Relaxed structures: I4/mmm In(101) on I4/mcm TlInTe2(110)

13 cells of In(101) on 3 of TlInTe2(110), with [1-7-1] along [1-10]; the film is strained by +4.4% and +1.2% in the plane and −4.7% along its normal. The learned potential PET-MAD placed the film on the substrate, for up to three pairs of terminations. DFT then relaxed up to 6 Å on each side of the interface, with the rest of the substrate held and the rest of the film rigid, and the same atoms of each slab alone.

The interface (In89Te48Tl24), relaxed in r2SCAN+rVV10:
161
Lattice="-10.3539 6.2025 0 -0.3964 -12.405 0 0 0 50.4" pbc="T T F"
Tl -4.646 -7.857 7.054
Tl -7.965 -1.654 7.054
Tl -0.93 -1.654 7.054
Te -2.951 -10.863 7.436
Te -6.27 -4.661 7.436
Te -9.589 1.542 7.436
In -2.031 -9.35 9.613
Te -2.995 -6.683 9.646
In -7.274 -6.148 9.6
In -0.239 -6.148 9.6
In -5.35 -3.147 9.613
Te -6.314 -0.48 9.646
In -3.558 0.054 9.6
In -8.669 3.055 9.613
Te -9.633 5.723 9.646
Te -6.303 -8.82 9.685
Te -9.622 -2.618 9.685
Te -2.587 -2.618 9.685
Te -6.308 -4.658 11.795
Te -9.627 1.544 11.795
Te -2.593 1.544 11.795
Tl -4.644 -7.753 12.682
Tl -9.821 -4.652 12.682
Tl -2.787 -4.652 12.682
Tl -7.964 -1.551 12.682
Tl -0.929 -1.551 12.682
Tl -6.106 1.551 12.682
Te -1.127 -7.753 13.523
Te -4.446 -1.551 13.523
Te -7.765 4.652 13.523
In -2.056 -9.304 15.7
In -7.233 -6.202 15.7
In -0.198 -6.202 15.7
Te -4.437 -5.771 15.7
Te -8.171 -3.533 15.7
Te -1.137 -3.533 15.7
In -5.375 -3.101 15.7
In -3.517 0 15.7
Te -7.756 0.432 15.7
Te -0.721 0.432 15.7
Te -4.456 2.669 15.7
In -8.694 3.101 15.7
Te -1.127 -7.753 17.876
Te -4.446 -1.551 17.876
Te -7.765 4.652 17.876
Tl -4.644 -7.753 18.717
Tl -9.821 -4.652 18.717
Tl -2.787 -4.652 18.717
Tl -7.964 -1.551 18.717
Tl -0.929 -1.551 18.717
Tl -6.106 1.551 18.717
Te -6.304 -4.652 19.558
Te -9.623 1.551 19.558
Te -2.588 1.551 19.558
In -2.056 -9.304 21.734
Te -2.994 -6.635 21.734
In -7.233 -6.202 21.734
In -0.198 -6.202 21.734
In -5.375 -3.101 21.734
Te -9.614 -2.669 21.734
Te -2.579 -2.669 21.734
Te -6.314 -0.432 21.734
In -3.517 0 21.734
In -8.694 3.101 21.734
Te -5.898 3.533 21.734
Te -9.633 5.77 21.734
Te -6.304 -4.652 23.911
Te -9.623 1.551 23.911
Te -2.588 1.551 23.911
Tl -4.644 -7.753 24.752
Tl -9.821 -4.652 24.752
Tl -2.787 -4.652 24.752
Tl -7.964 -1.551 24.752
Tl -0.929 -1.551 24.752
Tl -6.106 1.551 24.752
Te -1.123 -7.756 25.573
Te -4.443 -1.546 25.585
Te -7.77 4.646 25.558
In -2.068 -9.295 27.747
In -7.216 -6.218 27.725
Te -4.439 -5.781 27.731
Te -8.146 -3.541 27.737
In -10.508 -0.002 27.726
In -8.718 3.108 27.734
Te -4.842 -9.739 27.776
Te -1.14 -3.555 27.783
In -5.363 -3.101 27.758
In -3.526 -0.014 27.782
Te -0.743 0.432 27.752
Te -7.736 0.456 27.81
Te -1.046 -7.783 29.919
Te -8.185 -7.729 29.913
Te -4.465 -1.567 29.957
Tl -9.788 -4.684 30.323
Tl -2.807 -4.767 30.406
Tl -6.1 1.696 30.49
In -6.897 -3.482 32.927
In -9.122 -1.01 32.88
In -2.16 -8.099 32.961
In -0.296 -1.361 32.974
In -2.771 0.956 32.952
In -5.307 -8.938 33.133
In -7.771 -6.749 33.056
In -4.556 -5.741 33.114
In -3.408 -2.466 33.1
In -5.909 -0.338 33.149
In -8.362 2.374 33.081
In -1.061 -4.883 33.197
In -10.237 -4.233 33.409
In -7.898 0.353 35.648
In -4.654 1.253 35.635
In -1.871 -10.169 35.712
In -4.036 -7.721 35.728
In -0.747 -6.961 35.675
In -9.691 -6.381 35.708
In -6.432 -5.369 35.7
In -3.097 -4.497 35.686
In -8.649 -2.932 35.708
In -5.42 -2.129 35.691
In -2.198 -1.046 35.678
In -10.228 2.785 35.695
In -6.936 3.669 35.677
In -3.537 -9.784 38.218
In -5.896 -7.399 38.218
In -2.619 -6.444 38.218
In -8.255 -5.013 38.218
In -4.978 -4.059 38.218
In -1.7 -3.104 38.218
In -10.614 -2.627 38.218
In -7.337 -1.673 38.218
In -4.059 -0.719 38.218
In -0.782 0.235 38.218
In -9.696 0.712 38.218
In -6.418 1.667 38.218
In -8.777 4.052 38.218
In -5.43 -9.327 40.736
In -2.152 -8.373 40.736
In -7.788 -6.942 40.736
In -4.511 -5.987 40.736
In -1.234 -5.033 40.736
In -10.147 -4.556 40.736
In -6.87 -3.602 40.736
In -3.593 -2.648 40.736
In -0.315 -1.693 40.736
In -9.229 -1.216 40.736
In -5.952 -0.262 40.736
In -2.674 0.692 40.736
In -8.31 2.123 40.736
In -1.706 -10.306 43.367
In -4.065 -7.92 43.367
In -0.787 -6.966 43.367
In -9.701 -6.489 43.367
In -6.424 -5.535 43.367
In -3.146 -4.581 43.367
In -8.783 -3.149 43.367
In -5.505 -2.195 43.367
In -2.228 -1.241 43.367
In -7.864 0.191 43.367
In -4.587 1.145 43.367
In -10.223 2.576 43.367
In -6.946 3.53 43.367

The strained slab of I4/mmm In(101) alone (In65), relaxed in r2SCAN+rVV10:
65
Lattice="-10.3539 6.2025 0 -0.3964 -12.405 0 0 0 24" pbc="T T F"
In -5.39 -9.127 6.859
In -2.119 -8.184 6.857
In -7.762 -6.762 6.861
In -4.482 -5.789 6.855
In -1.208 -4.851 6.854
In -10.123 -4.382 6.862
In -6.854 -3.416 6.861
In -3.572 -2.458 6.865
In -0.294 -1.516 6.857
In -9.197 -1.033 6.859
In -5.918 -0.072 6.859
In -2.642 0.884 6.854
In -8.284 2.303 6.86
In -1.713 -10.14 9.486
In -4.064 -7.741 9.486
In -0.787 -6.809 9.488
In -9.707 -6.339 9.489
In -6.428 -5.368 9.488
In -3.145 -4.414 9.487
In -8.789 -2.992 9.489
In -5.499 -2.028 9.486
In -2.225 -1.071 9.489
In -7.866 0.348 9.488
In -4.588 1.316 9.487
In -10.229 2.729 9.486
In -6.948 3.691 9.488
In -3.62 -9.688 11.998
In -0.342 -8.733 11.998
In -5.979 -7.302 11.998
In -2.701 -6.348 11.998
In -8.337 -4.917 11.998
In -5.06 -3.962 11.998
In -1.783 -3.008 11.998
In -7.419 -1.577 11.998
In -4.142 -0.623 11.998
In -0.864 0.332 11.998
In -9.778 0.809 11.998
In -6.501 1.763 11.998
In -8.859 4.149 11.998
In -5.512 -9.231 14.516
In -2.235 -8.277 14.516
In -7.871 -6.845 14.516
In -4.593 -5.891 14.516
In -1.316 -4.937 14.516
In -10.23 -4.46 14.516
In -6.952 -3.506 14.516
In -3.675 -2.551 14.516
In -0.398 -1.597 14.516
In -9.311 -1.12 14.516
In -6.034 -0.166 14.516
In -2.757 0.788 14.516
In -8.393 2.22 14.516
In -1.788 -10.21 17.146
In -4.147 -7.824 17.146
In -0.87 -6.87 17.146
In -9.783 -6.393 17.146
In -6.506 -5.438 17.146
In -3.229 -4.484 17.146
In -8.865 -3.053 17.146
In -5.587 -2.099 17.146
In -2.31 -1.144 17.146
In -7.946 0.287 17.146
In -4.669 1.241 17.146
In -10.305 2.672 17.146
In -7.028 3.627 17.146
